Relaxed structures from a DFT study of interstitial H near the interface of monoclinic HfO2(001) on amorphous SiO2

They can include metastable forms and reference structures, such as a clean host or a free molecule. Learned potentials proposed many of the starting structures, and made any amorphous part.

A periodic cell (HHf50O178Si39, net moment 1 μB), relaxed in r2SCAN:
268
Lattice="11.4649 0 0 0.1224 11.5557 0 0 0 26.6217" pbc="T T T"
O 10.491 1.844 0.119
O 0.533 4.082 0.062
O 2.88 8.643 0.098
O 7.935 8.829 0.116
O 3.443 11.319 0.091
O 1.172 6.733 0.211
O 6.154 4.162 0.308
O 2.773 2.293 0.513
O 9.64 5.305 0.531
O 0.586 9.313 0.518
O 7.449 0.254 0.633
Hf 5.676 11.403 0.693
O 5.456 7.01 0.762
Hf 3.545 6.779 0.956
Hf 9.994 9.019 0.988
Hf 0.779 2.235 1.233
Hf 7.761 4.492 1.249
Hf 9.122 0.788 1.413
Hf 4.726 3.193 1.391
Hf 0.13 5.585 1.59
Hf 2.405 10.098 1.557
Hf 6.821 7.986 1.686
O 1.188 0.313 1.782
O 8.308 2.688 1.817
O 3.608 4.897 1.755
O 5.853 9.726 1.894
O 10.632 7.357 2.012
O 5.472 1.447 2.369
O 10.13 10.69 2.411
O 7.748 6.165 2.472
O 0.911 3.774 2.552
O 3.29 8.354 2.573
O 8.613 8.67 2.73
O 10.813 1.747 2.751
O 6.293 4.022 2.83
O 1.677 6.273 2.827
O 3.859 10.968 2.78
O 3.542 2.854 3.236
O 10.325 5.116 3.238
O 8.141 0.559 3.295
O 1.248 9.736 3.28
O 5.888 7.58 3.506
Hf 0.213 0.003 3.664
Hf 7.142 2.296 3.696
Hf 2.619 4.619 3.705
Hf 9.493 6.971 3.72
Hf 4.836 9.351 3.754
Hf 3.974 1.054 4.035
Hf 1.774 7.932 4.136
Hf 8.668 10.302 4.107
Hf 10.859 3.354 4.164
Hf 6.319 5.687 4.182
O 1.938 0.788 4.413
O 8.854 3.039 4.513
O 4.322 5.391 4.481
O 6.654 10.032 4.462
O 11.228 7.555 4.572
O 5.866 1.314 5.042
O 1.311 3.635 5.108
O 8.223 5.927 5.127
O 10.55 10.55 5.056
O 3.65 8.247 5.166
O 11.151 1.468 5.347
O 6.601 3.78 5.395
O 2.064 6.077 5.424
O 8.949 8.386 5.381
O 4.372 10.724 5.354
O 3.596 2.043 5.913
O 1.364 8.969 5.929
O 8.281 11.296 5.938
O 10.499 4.38 5.971
O 5.958 6.586 6.064
Hf 1.593 1.735 6.294
Hf 6.28 10.957 6.305
Hf 8.48 4.053 6.358
Hf 3.928 6.353 6.387
Hf 10.852 8.616 6.351
Hf 9.907 0.414 6.719
Hf 5.319 2.745 6.725
Hf 0.776 5.06 6.796
Hf 7.703 7.342 6.798
Hf 3.109 9.649 6.751
O 2.139 11.442 7.046
O 8.971 2.233 7.139
O 4.365 4.528 7.146
O 6.714 9.118 7.105
O 11.318 6.853 7.243
O 6.213 1.044 7.665
O 1.655 3.348 7.719
O 10.883 10.272 7.653
O 8.579 5.647 7.782
O 4.006 7.951 7.775
O 4.782 10.515 7.94
O 0.101 1.286 7.958
O 7.017 3.623 8.005
O 9.352 8.189 8.04
O 2.447 5.914 8.051
O 8.83 0.079 8.53
O 2.008 9.294 8.516
O 4.28 2.426 8.551
O 11.157 4.704 8.635
O 6.67 7.03 8.696
Hf 7.914 1.869 8.914
Hf 1.09 11.109 8.886
Hf 3.323 4.204 8.985
Hf 5.668 8.802 8.951
Hf 10.233 6.511 9.08
Hf 4.706 0.592 9.294
Hf 0.163 2.889 9.382
Hf 7.103 5.201 9.448
Hf 9.383 9.827 9.364
Hf 2.497 7.551 9.463
O 2.709 0.245 9.676
O 7.394 9.532 9.73
O 9.639 2.434 9.878
O 5.096 4.886 9.869
O 0.532 7.098 9.929
O 11.264 10.12 10.212
O 6.594 0.832 10.26
O 2.027 3.167 10.312
O 8.967 5.379 10.421
O 4.433 7.726 10.402
O 7.335 3.287 10.547
O 5.138 10.224 10.521
O 0.462 0.985 10.553
O 2.831 5.594 10.648
O 9.691 7.916 10.734
O 4.32 1.608 11.083
O 2.114 8.838 11.117
O 8.97 10.949 11.145
O 11.256 3.86 11.272
Hf 2.315 1.2 11.539
O 6.715 6.105 11.531
Hf 9.218 3.618 11.605
Hf 4.71 5.911 11.642
Hf 7.062 10.45 11.611
Hf 0.118 8.247 11.718
Hf 6.134 2.185 11.804
Hf 10.753 11.529 11.84
Hf 3.858 9.458 11.911
Hf 1.558 4.582 12.044
Hf 8.418 7.017 12.379
O 7.529 8.747 12.375
O 3.031 11.137 12.367
O 5.008 3.841 12.499
O 1.467 6.874 12.58
O 11.003 9.829 12.72
O 9.641 1.648 12.807
O 7.212 0.657 12.888
O 2.539 2.878 12.856
O 4.011 7.707 13.018
O 7.608 3.064 13.062
O 9.362 4.922 13.111
O 5.464 10.491 13.096
O 0.699 0.653 13.152
O 10.488 7.062 13.174
O 3.29 5.386 13.285
O 4.775 1.577 13.621
Si 3.997 3.083 13.553
Si 2.718 6.878 13.603
Si 8.251 1.695 13.658
O 0.486 4.775 13.673
Si 10.597 5.579 13.951
Si 5.031 0.027 14.253
O 1.6 9.817 14.271
O 8.08 6.92 14.36
Si 0.836 11.286 14.471
O 3.882 3.504 15.064
O 2.294 7.395 15.082
O 3.932 10.998 15.095
O 10.79 11.032 15.059
O 8.204 1.665 15.282
O 6.138 0.23 15.4
Si 1.592 8.788 15.54
O 8.937 9.129 15.54
O 10.422 5.403 15.554
O 1.533 0.411 15.716
Si 8.217 7.67 15.761
O 11.501 8.63 15.927
Si 10.336 9.776 15.994
Si 6.89 1.373 16.243
Si 2.9 11.107 16.318
O 5.996 2.728 16.437
O 6.752 7.846 16.399
Si 4.604 3.576 16.493
O 2.413 9.591 16.701
O 4.778 5.154 16.776
O 9.026 6.919 16.983
Si 10.253 5.877 17.087
O 3.529 2.966 17.523
O 10.231 10.318 17.497
O 3.426 0.31 17.577
O 0.14 6.607 17.602
O 7.21 0.771 17.708
O 4.563 7.707 17.654
Si 6.079 8.303 17.778
Si 4.189 6.145 17.922
O 6.326 9.889 17.867
O 2.607 5.986 18.098
O 10.014 4.7 18.222
Si 3.084 1.683 18.379
O 1.508 1.694 18.7
Si 7.037 11.068 18.717
Si 1.207 6.377 18.784
Si 10.07 10.573 19.069
O 6.653 7.669 19.173
O 4.945 5.658 19.265
O 8.473 10.672 19.378
O 10.746 0.364 19.454
O 3.988 1.73 19.7
Si 10.712 4.384 19.686
O 0.658 5.183 19.728
O 1.374 7.716 19.655
Si 0.386 1.466 19.852
O 10.766 9.367 19.906
O 5.949 11.369 19.871
O 11.017 2.833 19.978
Si 6.135 6.411 20.049
O 7.367 5.412 20.297
Si 0.748 8.925 20.498
O 1.825 10.146 20.454
Si 4.83 0.779 20.689
O 9.791 4.862 20.932
O 1.187 1.016 21.213
O 5.851 1.697 21.522
Si 8.312 4.987 21.539
O 5.482 6.808 21.49
Si 2.206 11.253 21.593
O 3.811 11.55 21.564
O 5.229 4.182 21.992
O 7.757 3.564 22.141
O 0.566 8.503 22.058
Si 6.253 2.985 22.381
Si 5.034 5.687 22.572
O 8.24 6.161 22.675
O 1.742 10.621 23.034
O 3.538 5.816 23.103
H 9.84 7.718 23.346
Si 0.769 9.349 23.422
O 6.062 2.468 23.914
O 5.981 5.818 23.879
Si 7.376 6.594 23.996
O 10.814 9.857 23.977
O 7.086 8.156 24.261
O 10.09 0.719 24.351
O 11.232 2.985 24.423
O 1.709 4.67 24.368
O 8.287 10.383 24.5
O 3.527 1.428 24.592
Si 3.218 5.171 24.565
O 1.344 8.402 24.599
O 10.714 5.501 24.765
Si 9.803 10.773 24.82
Si 4.806 2.425 24.91
O 4.14 3.886 24.945
Si 0.332 4.356 25.074
Si 11.08 1.614 25.217
O 8.145 6.022 25.308
Si 7.267 9.4 25.301
O 1.116 1.058 25.667
O 3.447 6.224 25.711
O 5.943 10.199 25.723
Si 9.685 6.219 25.778
Si 2.75 1.087 25.978
O 10.145 7.727 26.018
Si 1.379 8.217 26.2
O 5.215 1.826 26.38
O 9.966 10.771 26.438

A periodic cell (HHf50O178Si39, charge -1), relaxed in r2SCAN:
268
Lattice="11.4649 0 0 0.1224 11.5557 0 0 0 26.6217" pbc="T T T"
O 3.437 11.319 0.033
O 10.506 1.915 0.132
O 0.716 4.085 0.097
O 2.895 8.681 0.115
O 8.107 9.041 0.131
O 6.089 4.138 0.32
O 7.926 6.491 0.278
O 1.203 6.782 0.273
O 0.524 9.287 0.432
O 7.444 0.292 0.628
O 2.819 2.277 0.554
O 9.713 4.976 0.58
Hf 5.698 11.326 0.667
O 5.318 6.981 1.008
Hf 3.42 6.736 1.057
Hf 9.991 9.145 1.07
Hf 0.809 2.256 1.232
Hf 7.683 4.606 1.271
Hf 9.098 0.883 1.409
Hf 4.727 3.163 1.404
Hf 2.432 10.128 1.55
Hf 0.089 5.562 1.552
Hf 6.954 7.808 1.557
O 1.192 0.312 1.763
O 8.278 2.719 1.836
O 3.551 4.829 1.771
O 5.93 9.652 1.821
O 10.521 7.325 1.888
O 5.49 1.433 2.39
O 10.125 10.708 2.402
O 0.899 3.776 2.578
O 3.281 8.375 2.588
O 7.777 6.089 2.722
O 3.919 10.963 2.706
O 10.829 1.75 2.758
O 1.707 6.29 2.797
O 8.618 8.681 2.757
O 6.236 4.034 2.857
O 1.236 9.741 3.239
O 8.171 0.585 3.306
O 3.539 2.831 3.284
O 10.414 5.173 3.316
O 5.992 7.587 3.529
Hf 0.235 0.018 3.656
Hf 7.155 2.328 3.672
Hf 2.624 4.608 3.695
Hf 9.485 6.976 3.737
Hf 4.927 9.299 3.668
Hf 4.016 1.027 4.021
Hf 1.802 7.943 4.118
Hf 8.668 10.315 4.102
Hf 10.872 3.364 4.168
Hf 6.33 5.693 4.233
O 1.961 0.765 4.407
O 6.674 10.079 4.444
O 8.866 3.077 4.518
O 4.309 5.426 4.477
O 11.24 7.625 4.516
O 10.564 10.565 5.045
O 5.888 1.322 5.051
O 1.328 3.63 5.124
O 8.265 5.945 5.23
O 3.68 8.237 5.154
O 11.171 1.472 5.346
O 4.391 10.709 5.312
O 6.617 3.788 5.412
O 2.045 6.092 5.417
O 8.961 8.404 5.394
O 3.618 2.015 5.925
O 1.387 8.99 5.909
O 10.52 4.359 6.007
O 8.295 11.293 5.954
O 5.964 6.582 6.112
Hf 1.615 1.738 6.28
Hf 10.874 8.633 6.322
Hf 6.285 10.973 6.283
Hf 8.497 4.068 6.368
Hf 3.927 6.368 6.369
Hf 9.922 0.422 6.707
Hf 5.332 2.748 6.715
Hf 3.139 9.657 6.713
Hf 0.791 5.064 6.787
Hf 7.725 7.351 6.813
O 2.153 11.443 7.037
O 8.983 2.234 7.14
O 4.354 4.524 7.127
O 6.713 9.124 7.09
O 11.315 6.859 7.218
O 10.897 10.279 7.644
O 6.231 1.051 7.67
O 1.67 3.353 7.723
O 8.598 5.649 7.833
O 4.019 7.967 7.77
O 4.79 10.535 7.922
O 0.12 1.294 7.954
O 7.03 3.633 8.012
O 2.458 5.931 8.042
O 9.365 8.202 8.038
O 8.859 0.095 8.537
O 2.022 9.301 8.496
O 4.3 2.438 8.555
O 11.184 4.722 8.651
O 6.693 7.051 8.719
Hf 7.929 1.878 8.905
Hf 5.681 8.817 8.931
Hf 1.11 11.112 8.864
Hf 3.335 4.212 8.966
Hf 10.247 6.524 9.068
Hf 4.725 0.602 9.28
Hf 9.4 9.837 9.349
Hf 0.18 2.896 9.37
Hf 2.513 7.569 9.44
Hf 7.121 5.212 9.451
O 2.725 0.253 9.667
O 7.405 9.565 9.709
O 9.653 2.451 9.878
O 5.105 4.901 9.856
O 0.548 7.123 9.914
O 11.28 10.131 10.206
O 6.609 0.842 10.26
O 2.041 3.175 10.306
O 4.442 7.739 10.393
O 0.476 0.995 10.544
O 7.352 3.3 10.548
O 8.982 5.411 10.457
O 5.149 10.237 10.508
O 2.837 5.604 10.636
O 9.704 7.941 10.714
O 4.335 1.616 11.077
O 2.129 8.862 11.101
O 8.983 10.959 11.144
O 11.272 3.862 11.274
Hf 2.33 1.207 11.52
O 6.717 6.107 11.523
Hf 9.235 3.629 11.605
Hf 4.715 5.927 11.623
Hf 7.075 10.462 11.594
Hf 0.134 8.274 11.692
Hf 6.147 2.198 11.794
Hf 10.764 11.545 11.825
Hf 3.87 9.472 11.894
Hf 1.575 4.588 12.022
Hf 8.429 7.018 12.335
O 7.537 8.748 12.339
O 3.046 11.15 12.365
O 5.014 3.849 12.494
O 1.477 6.907 12.571
O 11.021 9.849 12.715
O 9.648 1.655 12.814
O 2.544 2.884 12.84
O 7.219 0.669 12.888
O 4.026 7.725 13.005
O 0.702 0.667 13.145
O 7.615 3.078 13.061
O 9.385 4.919 13.122
O 10.492 7.076 13.135
O 5.478 10.496 13.09
O 3.3 5.403 13.27
Si 4.001 3.084 13.536
O 4.784 1.584 13.61
Si 2.731 6.897 13.585
Si 8.254 1.709 13.657
O 0.514 4.8 13.659
Si 10.625 5.607 13.922
Si 5.037 0.035 14.239
O 8.047 6.915 14.312
O 1.615 9.832 14.26
Si 0.837 11.293 14.457
O 3.857 3.489 15.05
O 2.323 7.413 15.071
O 3.936 11.009 15.084
O 10.797 11.027 15.063
O 8.192 1.688 15.285
O 6.134 0.248 15.397
O 10.474 5.488 15.528
Si 1.612 8.8 15.524
O 8.958 9.093 15.502
O 1.533 0.428 15.7
Si 8.174 7.667 15.711
O 11.521 8.62 15.899
Si 10.345 9.752 15.972
Si 6.874 1.398 16.239
O 6.709 7.933 16.32
Si 2.901 11.128 16.302
O 5.975 2.754 16.435
Si 4.575 3.596 16.477
O 4.717 5.187 16.722
O 2.411 9.614 16.692
O 8.908 6.858 16.942
Si 10.196 5.894 17.059
O 3.506 2.996 17.519
O 10.213 10.267 17.483
O 3.428 0.337 17.556
O 4.506 7.748 17.553
O 7.188 0.791 17.705
O 11.449 6.711 17.68
Si 6.025 8.333 17.713
Si 4.089 6.199 17.833
O 6.27 9.917 17.873
O 2.494 6.077 17.956
O 10.016 4.636 18.107
Si 3.07 1.702 18.366
O 1.492 1.691 18.68
Si 7.01 11.086 18.714
Si 1.136 6.404 18.76
Si 10.05 10.552 19.05
O 6.581 7.645 19.082
O 4.775 5.712 19.207
O 8.452 10.667 19.35
O 10.734 0.344 19.41
Si 10.685 4.353 19.589
O 0.642 5.138 19.64
O 3.967 1.751 19.689
O 1.345 7.686 19.705
Si 0.365 1.451 19.825
O 10.983 2.812 19.94
O 10.744 9.359 19.906
O 5.95 11.414 19.887
Si 6.028 6.397 19.959
O 7.224 5.33 20.112
Si 0.716 8.915 20.522
O 1.806 10.126 20.465
Si 4.812 0.819 20.695
O 9.71 4.881 20.76
O 1.156 1.001 21.189
Si 8.229 5.046 21.356
O 5.417 6.833 21.399
O 3.665 0.012 21.548
O 5.805 1.766 21.524
Si 2.186 11.249 21.589
O 5.184 4.249 22.021
O 7.713 3.661 22.08
O 0.509 8.516 22.081
O 8.153 6.364 22.307
Si 6.226 3.061 22.38
Si 5.032 5.777 22.57
O 1.725 10.623 23.033
O 3.559 5.928 23.154
Si 0.762 9.347 23.445
O 6.049 5.981 23.801
Si 7.539 6.59 23.815
O 6.083 2.528 23.909
O 10.823 9.841 24.057
O 10.2 0.791 24.323
O 7.424 8.126 24.327
O 1.702 4.751 24.355
O 11.15 3.175 24.493
O 8.342 10.515 24.481
O 3.54 1.482 24.57
Si 3.218 5.229 24.592
O 1.372 8.38 24.588
O 8.479 5.657 24.705
Si 9.863 10.874 24.834
Si 4.827 2.473 24.915
O 4.147 3.93 24.911
Si 11.096 1.759 25.222
Si 0.353 4.509 25.164
O 10.862 5.776 25.162
Si 7.409 9.449 25.29
O 1.14 1.201 25.657
O 6.013 10.144 25.676
O 3.447 6.241 25.773
Si 2.783 1.129 25.966
Si 9.388 6.125 25.985
H 9.876 7.585 26.045
Si 1.429 8.225 26.193
O 5.213 1.809 26.363
O 10.018 10.874 26.447

A periodic cell (HHf50O178Si39, charge +1), relaxed in r2SCAN:
268
Lattice="11.4649 0 0 0.1224 11.5557 0 0 0 26.6217" pbc="T T T"
O 0.514 4.061 0.034
O 10.511 1.797 0.064
O 2.909 8.637 0.1
O 8.025 8.818 0.127
O 3.489 11.312 0.099
O 1.138 6.718 0.152
O 6.128 4.169 0.304
O 2.784 2.289 0.511
O 9.635 5.3 0.507
O 0.582 9.277 0.475
O 7.468 0.259 0.603
O 5.526 7.02 0.722
Hf 5.689 11.409 0.709
Hf 3.627 6.786 0.947
Hf 10.016 9.101 1.067
Hf 0.785 2.219 1.216
Hf 7.725 4.499 1.25
Hf 9.117 0.823 1.401
Hf 4.714 3.184 1.39
Hf 0.155 5.58 1.567
Hf 2.426 10.098 1.564
O 3.626 4.915 1.747
Hf 6.855 8.002 1.705
O 1.204 0.305 1.774
O 8.317 2.701 1.79
O 10.574 7.342 1.902
O 5.892 9.741 1.908
O 5.481 1.442 2.36
O 10.142 10.692 2.38
O 0.926 3.766 2.525
O 7.761 6.173 2.465
O 3.311 8.348 2.565
O 10.821 1.742 2.729
O 6.304 4.022 2.824
O 1.664 6.278 2.806
O 8.631 8.686 2.752
O 3.87 10.962 2.777
O 3.554 2.86 3.229
O 10.348 5.127 3.213
O 8.157 0.566 3.279
O 1.248 9.732 3.254
O 5.893 7.579 3.489
Hf 0.236 0.016 3.669
Hf 7.151 2.301 3.704
Hf 2.623 4.628 3.7
Hf 9.499 6.964 3.715
Hf 4.848 9.354 3.764
Hf 3.986 1.06 4.04
Hf 1.788 7.931 4.133
Hf 8.662 10.316 4.133
Hf 10.87 3.361 4.155
Hf 6.324 5.689 4.191
O 1.951 0.787 4.405
O 8.866 3.046 4.495
O 4.327 5.394 4.473
O 11.231 7.58 4.52
O 6.662 10.027 4.473
O 5.878 1.322 5.035
O 10.556 10.568 5.037
O 1.322 3.644 5.091
O 8.237 5.937 5.11
O 3.662 8.256 5.161
O 11.165 1.48 5.333
O 4.381 10.736 5.35
O 6.614 3.787 5.387
O 2.07 6.089 5.405
O 8.961 8.393 5.38
O 3.605 2.049 5.902
O 10.508 4.388 5.95
O 1.37 8.976 5.907
O 8.284 11.308 5.938
O 5.966 6.592 6.055
Hf 1.602 1.743 6.298
Hf 10.86 8.623 6.344
Hf 6.279 10.961 6.321
Hf 8.491 4.059 6.36
Hf 3.933 6.359 6.389
Hf 9.917 0.426 6.722
Hf 5.326 2.755 6.731
Hf 0.782 5.067 6.793
Hf 7.711 7.351 6.803
Hf 3.111 9.656 6.754
O 2.143 11.449 7.036
O 8.979 2.242 7.13
O 4.375 4.537 7.14
O 6.721 9.125 7.104
O 11.321 6.859 7.219
O 10.888 10.275 7.636
O 6.215 1.048 7.662
O 1.66 3.352 7.706
O 8.583 5.651 7.768
O 4.011 7.955 7.769
O 0.106 1.291 7.948
O 4.784 10.519 7.936
O 7.023 3.625 7.999
O 2.45 5.917 8.039
O 9.359 8.193 8.034
O 8.838 0.086 8.523
O 4.282 2.433 8.542
O 2.008 9.298 8.504
O 11.162 4.71 8.617
O 6.676 7.035 8.688
Hf 7.917 1.875 8.917
Hf 1.092 11.114 8.885
Hf 3.327 4.211 8.987
Hf 5.671 8.806 8.957
Hf 10.235 6.517 9.078
Hf 4.706 0.599 9.298
Hf 0.164 2.897 9.381
Hf 9.384 9.831 9.366
Hf 7.103 5.207 9.451
Hf 2.5 7.556 9.467
O 2.709 0.252 9.668
O 7.395 9.542 9.724
O 9.642 2.441 9.87
O 5.097 4.888 9.867
O 0.534 7.101 9.919
O 11.266 10.129 10.203
O 6.596 0.842 10.257
O 2.029 3.177 10.301
O 8.973 5.383 10.404
O 4.438 7.733 10.397
O 0.462 0.993 10.546
O 7.338 3.293 10.544
O 5.139 10.233 10.518
O 2.835 5.605 10.643
O 9.694 7.924 10.724
O 4.319 1.618 11.076
O 2.118 8.841 11.109
O 8.972 10.956 11.139
O 11.257 3.867 11.263
Hf 2.313 1.207 11.538
O 6.718 6.107 11.521
Hf 9.219 3.622 11.605
Hf 4.711 5.915 11.648
Hf 7.063 10.461 11.612
Hf 0.118 8.252 11.716
Hf 6.133 2.194 11.808
Hf 10.755 11.538 11.838
Hf 3.862 9.464 11.912
Hf 1.556 4.592 12.045
Hf 8.415 7.026 12.38
O 7.524 8.754 12.365
O 3.03 11.141 12.355
O 5.006 3.85 12.503
O 1.467 6.879 12.576
O 11.004 9.835 12.711
O 9.641 1.658 12.802
O 2.537 2.886 12.847
O 7.215 0.666 12.886
O 4.012 7.706 13.009
O 0.702 0.663 13.144
O 7.609 3.072 13.06
O 9.355 4.937 13.097
O 5.463 10.501 13.093
O 10.486 7.072 13.169
O 3.286 5.39 13.286
O 4.775 1.584 13.613
Si 3.992 3.089 13.554
Si 2.716 6.885 13.603
Si 8.252 1.704 13.66
O 0.477 4.782 13.666
Si 10.589 5.588 13.945
Si 5.032 0.036 14.253
O 1.6 9.831 14.267
O 8.072 6.931 14.354
Si 0.839 11.302 14.47
O 3.856 3.493 15.068
O 2.293 7.41 15.078
O 3.931 11.01 15.094
O 10.791 11.048 15.052
O 8.203 1.675 15.283
O 6.141 0.242 15.397
O 10.403 5.405 15.544
Si 1.592 8.803 15.538
O 8.939 9.143 15.515
O 1.535 0.428 15.712
Si 8.214 7.691 15.752
O 11.5 8.647 15.926
Si 10.334 9.79 15.984
Si 6.885 1.389 16.242
Si 2.9 11.122 16.318
O 5.991 2.745 16.423
O 6.75 7.881 16.387
Si 4.595 3.584 16.488
O 4.766 5.168 16.749
O 2.412 9.606 16.699
O 9.024 6.941 16.973
Si 10.243 5.888 17.076
O 3.536 2.983 17.54
O 10.211 10.324 17.49
O 3.422 0.327 17.577
O 0.142 6.602 17.577
O 4.557 7.721 17.635
O 7.188 0.795 17.716
Si 6.066 8.334 17.76
Si 4.191 6.158 17.901
O 6.292 9.922 17.859
O 2.612 5.995 18.099
O 9.996 4.721 18.22
Si 3.072 1.696 18.382
O 1.492 1.705 18.691
Si 7.011 11.089 18.719
Si 1.203 6.379 18.765
Si 10.045 10.584 19.059
O 4.968 5.668 19.234
O 6.647 7.708 19.158
O 10.726 0.372 19.445
O 8.449 10.684 19.373
O 1.353 7.725 19.634
O 3.952 1.731 19.721
Si 10.704 4.398 19.674
O 0.653 5.19 19.714
Si 0.364 1.478 19.835
O 10.739 9.379 19.907
O 5.927 11.381 19.884
O 10.996 2.845 19.965
Si 6.135 6.446 20.024
O 7.377 5.47 20.308
Si 0.722 8.924 20.48
O 1.801 10.143 20.469
Si 4.799 0.782 20.703
O 9.796 4.878 20.934
O 1.156 1.027 21.204
O 5.819 1.704 21.542
Si 8.32 5.019 21.535
O 5.454 6.835 21.46
Si 2.166 11.266 21.591
O 3.774 11.553 21.586
O 5.204 4.197 21.964
O 0.54 8.477 22.043
O 7.737 3.603 22.133
Si 6.236 3.01 22.365
Si 5.004 5.706 22.525
O 8.282 6.19 22.692
O 1.645 10.64 23.035
O 3.52 5.838 23.089
Si 0.757 9.314 23.4
O 5.954 5.84 23.835
O 6.07 2.517 23.912
Si 7.355 6.577 23.976
O 10.739 9.639 24.03
O 10.225 0.611 24.273
O 7.155 8.139 24.298
O 11.325 2.902 24.381
O 1.704 4.717 24.361
O 8.28 10.398 24.502
O 3.548 1.43 24.586
Si 3.222 5.194 24.554
O 1.366 8.384 24.581
O 10.661 5.375 24.685
Si 9.811 10.735 24.797
Si 4.815 2.446 24.904
O 4.122 3.897 24.942
Si 0.35 4.295 25.038
H 10.331 8.095 24.954
Si 11.149 1.54 25.184
O 8.09 5.933 25.288
Si 7.295 9.393 25.329
O 1.164 0.996 25.677
Si 9.635 6.052 25.702
O 3.457 6.247 25.704
O 10.116 7.645 25.798
O 5.963 10.153 25.767
Si 2.794 1.076 25.98
Si 1.433 8.199 26.186
O 5.221 1.832 26.373
O 9.987 10.746 26.406
